Relaxed structures: C2/m NiPS3(001) on P63/mmc WSe2(0001)

1 cell of NiPS3(001) on 6 of WSe2(0001), with [100] along [1-100]; the film is strained by −1.4% and −1.5% in the plane and +1.6% along its normal. The learned potential PET-MAD placed the film on the substrate, for up to three pairs of terminations. DFT then relaxed up to 6 Å on each side of the interface, with the rest of the substrate held and the rest of the film rigid, and the same atoms of each slab alone.

The strained slab of C2/m NiPS3(001) alone (16 Ni, 16 P and 48 S atoms), relaxed in r2SCAN+rVV10:
80
Lattice="0 5.7146 0 -9.8979 0 0 0 0 35.84" pbc="T T F"
S -5.104 0.907 6.734
S -1.691 0.906 6.734
S -8.346 1.004 6.726
S -6.64 3.764 6.734
S -0.155 3.763 6.734
S -3.397 3.861 6.726
P -3.397 1.893 7.198
P -8.346 4.75 7.198
Ni -6.7 1.895 8.274
Ni -0.094 1.894 8.274
Ni -5.043 4.752 8.274
Ni -1.751 4.752 8.274
P -3.397 1.901 9.364
P -8.346 4.758 9.365
S -6.636 0.029 9.819
S -0.159 0.028 9.819
S -8.347 2.783 9.826
S -5.108 2.886 9.819
S -1.687 2.886 9.819
S -3.397 5.641 9.826
S -6.654 1.886 13.158
S -0.141 1.886 13.158
S -3.398 1.957 13.15
S -5.09 4.744 13.158
S -1.706 4.744 13.158
S -8.347 4.814 13.15
P -3.398 0.003 13.608
P -8.347 2.861 13.608
Ni -6.699 0.011 14.704
Ni -0.096 0.011 14.704
Ni -5.045 2.868 14.704
Ni -1.75 2.868 14.704
P -3.398 0.018 15.801
P -8.347 2.875 15.801
S -8.347 0.922 16.259
S -5.09 0.992 16.251
S -1.706 0.992 16.251
S -6.654 3.849 16.251
S -3.398 3.779 16.259
S -0.141 3.849 16.251
S -6.654 0.002 19.589
S -0.141 0.002 19.589
S -3.398 0.072 19.581
S -8.347 2.929 19.581
S -5.09 2.859 19.589
S -1.706 2.859 19.589
P -8.347 0.976 20.039
P -3.398 3.833 20.039
Ni -5.045 0.983 21.136
Ni -1.75 0.983 21.136
Ni -6.699 3.841 21.136
Ni -0.096 3.841 21.136
P -8.347 0.991 22.232
P -3.398 3.848 22.232
S -3.398 1.895 22.69
S -6.654 1.965 22.682
S -0.141 1.965 22.682
S -8.347 4.752 22.69
S -5.09 4.822 22.682
S -1.706 4.822 22.682
S -8.347 1.045 26.012
S -5.09 0.975 26.02
S -1.706 0.975 26.02
S -6.654 3.832 26.02
S -0.141 3.832 26.02
S -3.398 3.902 26.012
P -3.398 1.949 26.47
P -8.347 4.806 26.47
Ni -6.699 1.956 27.566
Ni -0.096 1.956 27.566
Ni -5.045 4.814 27.566
Ni -1.75 4.814 27.566
P -3.398 1.964 28.663
P -8.347 4.821 28.663
S -3.398 0.01 29.121
S -6.654 0.081 29.113
S -0.141 0.081 29.113
S -8.347 2.868 29.121
S -5.09 2.938 29.113
S -1.706 2.938 29.113
